Relaxed structures: BiCo on amorphous ZrO2

The learned potential PET-MAD made the oxide and the electrode by melting and quenching. DFT then relaxed the atoms toward forces of 0.1 eV/Å.

A periodic stack of oxide and electrode (Bi26Co26O84Zr42), relaxed in r2SCAN:
178
Lattice="10.5 0 0 0 10.5 0 0 0 26.9228" pbc="T T T"
Zr 6.08 7.416 0.23
Zr 7.354 0.789 0.503
Zr 3.505 9.474 0.54
Zr 3.135 2.341 0.711
O 10.213 4.277 0.775
O 6.541 9.428 0.962
O 6.751 2.755 1.072
O 5.327 5.618 1.212
Zr 9.274 5.884 1.246
O 1.25 1.609 1.276
O 9.136 1.722 1.435
O 4.338 7.893 1.473
O 1.687 9.242 1.456
O 7.539 7.225 1.778
O 4.09 0.583 1.858
O 1.779 6.514 1.869
O 9.786 9.571 2.007
O 3.492 3.788 2.061
Zr 3.639 6.166 2.418
O 8.158 4.666 2.589
Zr 7.833 8.986 2.63
O 7.182 0.623 2.684
Zr 0.237 0.893 2.829
Zr 7.676 2.687 2.961
Zr 1.028 7.953 3.1
O 9.767 6.752 3.176
Zr 5.203 0.275 3.683
O 2.971 7.67 3.838
O 6.12 8.987 3.829
O 1.954 1.917 3.913
O 9.503 2.124 3.929
O 5.592 2.391 3.914
Zr 3.53 3.373 4.058
O 4.646 5.265 4.14
O 0.875 9.884 4.121
O 2.101 4.826 4.243
Zr 8.418 5.631 4.372
O 8.673 9.128 4.548
O 7.675 3.657 4.866
O 3.611 10.241 4.886
O 7.072 6.736 5.346
O 0.846 7.549 5.427
O 6.284 0.415 5.615
O 9.8 4.998 5.639
Zr 2.162 1.068 5.733
O 3.773 2.352 5.837
Zr 3.015 8.388 5.754
Zr 6.967 8.984 5.829
Zr 9.611 2.787 5.9
Zr 1.352 5.301 5.923
Zr 5.153 6.003 5.922
Zr 10.236 9.357 5.971
O 0.026 0.917 6.09
Zr 6.25 2.527 6.12
O 5.04 8.113 6.341
O 1.096 3.347 6.447
O 3.117 6.306 6.442
O 1.829 9.694 6.74
O 5.654 4.351 6.778
O 8.057 2.314 6.991
O 8.579 9.031 7.049
Bi 5.331 1.319 8.973
Bi 10.435 0.915 9.885
Bi 7.696 3.826 9.967
Bi 1.691 7.638 10.041
Bi 0.383 4.31 10.264
Bi 3.663 3.323 10.639
Bi 9.351 8.225 11.003
Bi 7.163 0.885 11.356
Bi 3.366 0.083 11.487
Co 0.942 9.77 11.597
Co 1.394 2.039 11.7
Co 9.339 2.597 11.711
Bi 6.325 5.85 11.75
Co 0.396 6.32 12.016
Co 8.918 5.12 12.22
Co 6.844 3.313 12.497
Co 2.267 8.005 12.513
Co 4.935 1.894 12.587
Co 0.541 3.853 12.898
Co 4.699 4.17 12.948
Bi 2.573 5.536 13.158
Bi 10.171 0.69 13.444
Co 0.106 8.345 13.457
Co 2.806 2.741 13.624
Co 1.909 9.858 13.825
Bi 8.312 7.232 13.973
Co 3.795 0.717 14.236
Bi 4.323 8.477 14.161
Bi 8.667 3.715 14.313
Co 0.118 5.758 14.326
Bi 6.439 0.513 14.595
Co 5.129 2.763 14.765
Co 1.797 7.708 14.891
Co 0.974 3.503 15.111
Co 1.788 1.253 15.264
Bi 4.993 5.321 15.331
Co 0.45 9.648 15.632
Co 2.226 5.521 15.775
Co 10.109 7.357 15.956
Co 2.931 9.733 15.985
Co 3.129 3.093 16.085
Co 4.513 1.129 16.443
Bi 10.023 1.671 16.742
Bi 7.714 6.141 17.024
Bi 6.437 2.689 17.173
Bi 0.084 4.998 17.17
Bi 8.769 9.138 17.293
Bi 5.362 9.36 17.331
Bi 1.748 8.003 17.504
Bi 2.356 1.074 17.902
Bi 3.456 4.932 18.021
Co 4.286 2.626 18.545
O 0.319 2.572 20.112
O 1.623 5.538 20.142
O 4.583 2.702 20.414
O 3.202 8.447 20.509
O 7.766 1.272 20.571
O 9.028 5.483 20.558
O 7.033 7.77 20.692
Zr 0.117 4.399 20.866
O 9.457 9.732 20.982
Zr 7.259 9.638 21.079
O 5.441 0.01 21.203
Zr 9.676 1.374 21.213
Zr 2.804 6.649 21.271
O 2.522 1.058 21.5
Zr 6.277 2.441 21.472
Zr 7.718 6.223 21.834
Zr 3.596 9.897 21.812
Zr 3.076 2.949 21.882
O 3.945 5.12 21.936
O 6.725 4.33 22.058
O 9.27 3.108 22.15
O 1.403 4.115 22.477
O 1.282 7.273 22.456
Zr 10.375 8.911 22.605
O 9.034 7.453 22.819
O 4.79 2.818 22.969
O 9.848 0.534 23.14
O 6.097 6.806 23.131
O 3.847 8.001 23.094
O 7.229 9.539 23.13
O 1.776 9.579 23.25
O 7.113 1.695 23.331
Zr 5.174 5.146 23.696
O 4.336 0.018 23.768
O 8.368 5.357 23.826
O 2.559 2.379 23.961
Zr 8.331 3.361 23.981
Zr 5.618 8.599 24.163
O 3.137 5.634 24.414
Zr 2.216 7.488 24.359
Zr 8.389 0.102 24.579
Zr 2.108 0.526 24.631
Zr 1.523 4.298 24.582
Zr 5.156 1.739 24.72
O 9.885 8.887 24.658
O 6.387 3.689 24.79
O 0.63 6.224 24.815
O 10.191 3.552 24.878
Zr 8.99 6.906 24.974
O 7.249 8.002 25.384
O 6.413 0.419 25.566
O 5.431 5.955 25.603
O 8.488 1.973 25.669
O 0.535 0.675 25.812
O 4.665 8.56 25.926
O 2.012 8.912 25.856
O 3.46 0.718 26.178
O 4.604 2.983 26.323
O 1.852 3.284 26.347
O 7.899 5.587 26.615
O 8.754 10.111 26.554
Zr 10.327 2.54 26.777
Zr 6.148 4.359 26.798
O 9.889 7.421 26.905
Zr 0.11 9.306 26.873

A periodic stack of oxide and electrode (Bi26Co26O84Zr42), relaxed in r2SCAN:
178
Lattice="10.5 0 0 0 10.5 0 0 0 26.3943" pbc="T T T"
Zr 8.255 9.062 0.028
O 4.756 9.901 0.005
O 9.066 3.939 0.113
Zr 6.607 5.951 0.091
O 3.987 2.888 0.154
Zr 1.689 5.268 0.217
Zr 3.786 8.174 0.207
Zr 7.894 2.193 0.257
O 0.58 0.697 0.483
O 6.016 1.419 0.844
Zr 2.098 2.053 0.765
O 4.842 6.409 0.814
O 8.482 0.378 0.939
O 6.731 4.022 1.134
O 6.71 8.679 1.317
O 2.423 6.897 1.379
O 8.119 6.341 1.458
O 0.157 5.81 1.644
O 1.888 3.858 1.691
O 9.468 8.741 1.83
O 3.545 0.958 1.9
Zr 5.066 3.186 1.874
Zr 9.052 4.601 2.15
Zr 5.47 10.33 2.155
Zr 10.029 0.379 2.274
O 4.161 8.689 2.29
O 8.85 2.405 2.352
Zr 0.689 7.564 2.566
O 1.153 1.685 2.843
O 1.153 9.576 2.847
Zr 7.726 7.852 2.939
O 3.952 4.566 2.977
Zr 4.112 6.652 2.986
O 6.172 6.513 3.176
O 5.628 1.929 3.291
O 7.036 9.835 3.441
Zr 2.582 0.342 3.618
Zr 1.89 3.715 3.83
O 10.327 3.973 3.779
O 7.753 4.385 3.921
O 9.676 7.147 3.94
O 2.149 7.136 3.969
O 9.448 0.508 4.287
O 4.438 10.322 4.447
O 3.101 2.236 4.46
Zr 8.789 2.63 4.497
O 4.484 6.549 5.04
O 7.413 7.836 4.999
Zr 6.464 5.656 5.088
Zr 5.069 2.238 5.303
Zr 7.344 9.994 5.436
O 7.163 1.569 5.457
O 2.179 4.725 5.489
O 1.886 10.413 5.582
O 5.536 4.058 5.79
Zr 2.534 6.643 5.894
Zr 9.243 7.251 5.963
Zr 0.04 0.379 6.078
O 10.069 2.256 6.054
O 9.126 9.364 6.316
O 8.021 5.78 6.411
Zr 4.064 9.867 6.411
O 0.628 7.082 6.666
O 5.983 9.513 6.718
O 4.338 1.285 6.894
O 3.273 8.157 7.026
Co 0.439 7.229 8.612
Bi 8.834 4.08 8.749
Bi 0.385 9.925 9.091
Bi 7.823 0.761 9.309
Bi 5.048 4.078 9.315
Bi 1.67 5.036 9.325
Bi 8.419 7.601 9.337
Bi 2.631 8.066 9.949
Bi 4.768 1.133 10.059
Bi 1.208 2.196 10.234
Co 7.119 2.965 10.539
Co 9.979 5.785 10.573
Co 7.749 5.168 11.031
Bi 5.645 6.768 10.989
Co 0.179 8.023 11.007
Co 9.46 3.394 11.147
Co 8.944 9.657 11.092
Co 8.323 1.362 11.913
Co 5.605 4.23 11.925
Co 8.447 7.306 11.935
Co 5.999 1.888 12.387
Bi 6.587 9.711 12.361
Bi 1.294 6.201 12.531
Co 7.657 3.511 12.722
Bi 0.821 10.143 12.66
Co 9.292 5.251 12.846
Bi 3.561 2.484 13.086
Co 6.934 5.886 13.146
Bi 10.21 2.878 13.518
Co 10.067 7.964 13.514
Co 8.852 10.047 13.546
Bi 3.728 9.431 13.945
Bi 4.471 5.755 13.988
Co 7.613 1.545 14.136
Co 7.825 7.939 14.139
Co 5.879 3.495 14.253
Co 5.295 1.034 14.67
Co 10.417 0.807 14.952
Co 2.585 1.05 15.141
Co 1.38 9.193 15.115
Co 7.142 10.056 15.206
Bi 7.903 4.855 15.311
Co 9.352 9.141 15.609
Bi 0.182 6.891 15.812
Bi 4.484 2.854 16.392
Bi 8.416 1.83 16.54
Bi 1.212 2.799 16.493
Bi 3.236 7.71 16.473
Bi 7.348 7.727 16.702
Bi 5.059 10.292 16.991
Bi 0.671 10.311 17.284
Co 7.632 10.139 17.533
O 7.994 10.393 19.379
Zr 6.382 1.176 19.468
O 7.643 2.699 19.527
O 5.279 6.34 19.722
O 2.865 4.611 19.823
O 4.874 2.441 20.261
Zr 4.708 4.533 20.399
O 7.628 7.896 20.427
O 1.274 7.005 20.455
O 0.253 2.966 20.576
O 0.291 9.938 20.558
O 5.393 10.175 20.571
Zr 1.136 5.036 20.71
O 9.448 5.168 20.711
Zr 5.51 8.046 20.687
Zr 8.835 9.572 21.011
Zr 8.727 3.203 21.055
O 2.701 10.456 21.29
O 6.931 4.635 21.51
Zr 1.639 8.655 21.534
Zr 0.932 1.272 21.659
Zr 8.141 6.355 21.705
O 3.683 7.864 21.676
O 9.185 1.145 21.79
Zr 4.327 1.089 21.92
O 2.667 2.34 22.015
O 9.679 7.903 22.136
O 6.474 1.82 22.191
O 4.452 4.849 22.406
O 6.204 7.341 22.489
O 1.82 5.045 22.576
O 7.586 9.706 22.651
O 0.842 10.262 23.139
O 8.342 3.266 23.164
O 0.573 2.731 23.327
Zr 6.167 3.733 23.317
Zr 3.492 6.517 23.302
O 1.689 7.584 23.349
Zr 7.899 1.094 23.517
O 9.037 5.726 23.474
O 4.904 10.456 23.625
O 4.403 2.583 23.748
Zr 2.485 3.447 23.797
Zr 10.299 7.242 24.003
Zr 6.151 8.804 23.979
Zr 9.824 3.821 24.559
O 4.475 7.696 24.652
O 6.366 5.003 24.777
O 6.634 2.265 24.889
O 2.991 5.309 24.925
O 9.192 1.774 25.059
O 7.23 10.24 25.088
Zr 1.091 10.258 25.115
O 9.9 8.834 25.187
O 2.659 1.097 25.251
O 0.254 5.732 25.274
O 7.276 7.596 25.293
Zr 4.828 1.228 25.418
O 1.307 3.399 25.63
O 2.048 8.756 25.87

A periodic stack of oxide and electrode (Bi26Co26O84Zr42), relaxed in r2SCAN:
178
Lattice="10.5 0 0 0 10.5 0 0 0 27.4679" pbc="T T T"
O 4.721 2.592 0.06
Zr 9.088 9.025 0.35
Zr 7.199 5.752 0.406
Zr 3.813 7.411 0.49
Zr 10.088 4.117 0.604
O 5.033 9.074 0.561
O 2.783 0.533 0.665
O 8.73 2.392 0.704
O 1.36 2.78 0.853
Zr 6.624 2.417 1.084
O 2.085 8.282 1.093
O 1.034 5.289 1.195
O 7.608 7.762 1.165
O 0.178 10.492 1.156
O 5.368 6.364 1.266
O 5.531 0.845 1.718
O 10.087 7.881 1.706
O 8.135 10.18 1.813
O 3.464 4.061 1.902
O 6.526 4.326 1.855
O 8.755 5.365 1.853
Zr 6.21 9.47 2.264
Zr 2.083 9.941 2.271
Zr 9.498 1.207 2.534
Zr 1.225 6.763 2.486
O 3.364 6.867 2.691
O 10.06 3.258 2.759
Zr 4.778 5.218 2.896
O 7.592 2.118 3.033
Zr 1.864 3.117 2.952
Zr 8.572 7.307 3.084
O 3.931 9.633 3.203
O 1.073 1.032 3.296
Zr 8.068 4.077 3.447
O 6.556 7.997 3.591
O 3.402 2.169 3.807
O 1.893 4.878 3.909
O 10.354 6.535 3.916
O 1.51 8.606 3.852
O 5.846 3.975 4.123
O 6.366 0.053 4.162
O 7.861 5.846 4.416
O 9.34 0.889 4.515
O 8.891 8.552 4.635
Zr 4.321 0.667 4.739
Zr 3.54 7.802 4.679
O 4.501 5.994 4.841
Zr 7.441 1.488 5.253
Zr 0.798 0.86 5.415
O 8.269 3.453 5.41
O 0.885 2.871 5.606
Zr 0.19 7.913 5.564
Zr 6.933 8.832 5.587
O 2.666 0.23 5.663
O 4.848 8.933 5.686
O 2.059 7.003 5.834
O 5.439 2.004 5.883
Zr 4.934 4.086 5.947
Zr 1.416 4.834 5.865
Zr 8.118 5.465 6.41
O 0.254 9.678 6.392
O 10.171 5.909 6.528
O 7.53 10.493 6.513
O 3.092 4.333 6.718
O 7.501 7.302 6.738
O 6.346 4.717 7.073
Bi 4.824 7.5 8.758
Bi 7.241 2.238 9.247
Bi 7.553 5.556 9.699
Bi 7.548 9.459 9.732
Bi 4.155 0.192 9.85
Bi 10.365 8.008 10.063
Bi 3.598 4.391 10.806
Co 6.092 3.673 10.961
Co 5.5 6.205 10.968
Bi 3.018 7.689 11.128
Co 5.513 8.777 11.056
Co 6.222 0.908 11.182
Co 8.067 7.594 11.613
Bi 9.977 5.473 11.797
Bi 2.321 1.56 12.149
Co 4.769 2.378 12.483
Co 7.315 5.36 12.465
Co 4.341 10.346 12.505
Co 10.221 7.94 12.639
Co 7.051 9.583 12.668
Bi 7.734 2.827 12.777
Bi 9.536 10.486 12.936
Co 5.015 4.661 12.986
Bi 5.773 7.334 13.293
Co 6.184 0.934 13.62
Co 8.355 8.059 13.938
Co 3.195 3.208 14.147
Bi 0.449 2.996 14.331
Bi 2.502 9.228 14.255
Co 4.017 1.076 14.458
Co 5.61 2.985 14.592
Co 5.402 9.545 14.671
Bi 3.413 5.632 14.819
Bi 0.304 6.419 14.78
Co 10.428 8.989 14.835
Co 7.688 10.176 14.994
Bi 7.835 5.381 15.112
Co 9.858 0.818 15.511
Co 1.979 1.453 15.614
Co 6.843 7.888 15.718
Co 5.715 0.907 15.939
Co 4.295 7.837 15.896
Bi 7.786 2.183 16.389
Co 3.592 10.266 16.384
Co 1.067 10.025 16.563
Bi 3.971 2.692 16.798
Bi 9.053 9.008 17.004
Bi 5.638 6.117 17.27
Bi 2.143 7.761 17.416
Bi 0.446 1.94 17.644
Bi 5.76 9.424 17.635
Bi 2.468 10.421 18.748
O 1.027 4.621 20.803
O 4.628 9.511 20.844
O 3.446 2.557 20.901
O 2.31 7.663 20.919
O 8.205 5.41 20.967
O 0.208 9.84 20.967
O 4.404 5.718 21.209
Zr 2.905 4.357 21.374
O 6.213 7.635 21.367
Zr 3.721 0.687 21.513
O 7.982 0.291 21.663
O 8.969 2.714 21.727
Zr 9.816 4.662 21.792
Zr 4.05 7.64 21.842
Zr 6.442 9.546 22.004
Zr 6.627 5.774 22.066
Zr 0.858 8.281 22.11
Zr 10.011 0.739 22.177
O 5.541 0.977 22.377
O 6.127 3.883 22.544
Zr 7.24 2.175 22.676
O 10.253 6.678 22.734
O 2.536 10.191 22.717
O 0.909 2.035 22.932
O 2.601 4.439 23.329
O 4.871 8.901 23.365
O 2.477 7.621 23.541
O 10.439 9.612 23.46
O 7.383 8.784 23.689
O 9.895 4.22 23.798
O 5.061 6.325 23.793
O 7.726 5.782 23.877
O 8.642 1.047 24.055
Zr 1.142 3.339 24.395
Zr 3.062 9.422 24.536
O 7.053 2.837 24.577
Zr 8.933 9.545 24.782
Zr 6.187 4.67 24.931
Zr 3.162 5.99 24.894
Zr 9.739 6.078 24.854
O 1.172 5.408 25.238
Zr 5.945 8.255 25.159
O 4.278 4.331 25.442
O 4.751 10.165 25.482
O 9.803 7.954 25.747
O 1.742 10.247 25.718
O 3.837 7.814 25.798
O 2.31 2.465 25.889
Zr 8.296 2.05 25.975
O 10.296 2.795 26.14
O 6.319 6.458 26.149
O 7.466 9.036 26.253
O 9.489 0.232 26.423
O 9.139 5.397 26.707
O 7.012 3.93 26.799
O 6.754 1.157 26.88
Zr 0.984 1.082 26.952
O 3.101 5.768 27.034
Zr 4.668 0.533 27.285
Zr 3.153 3.738 27.311
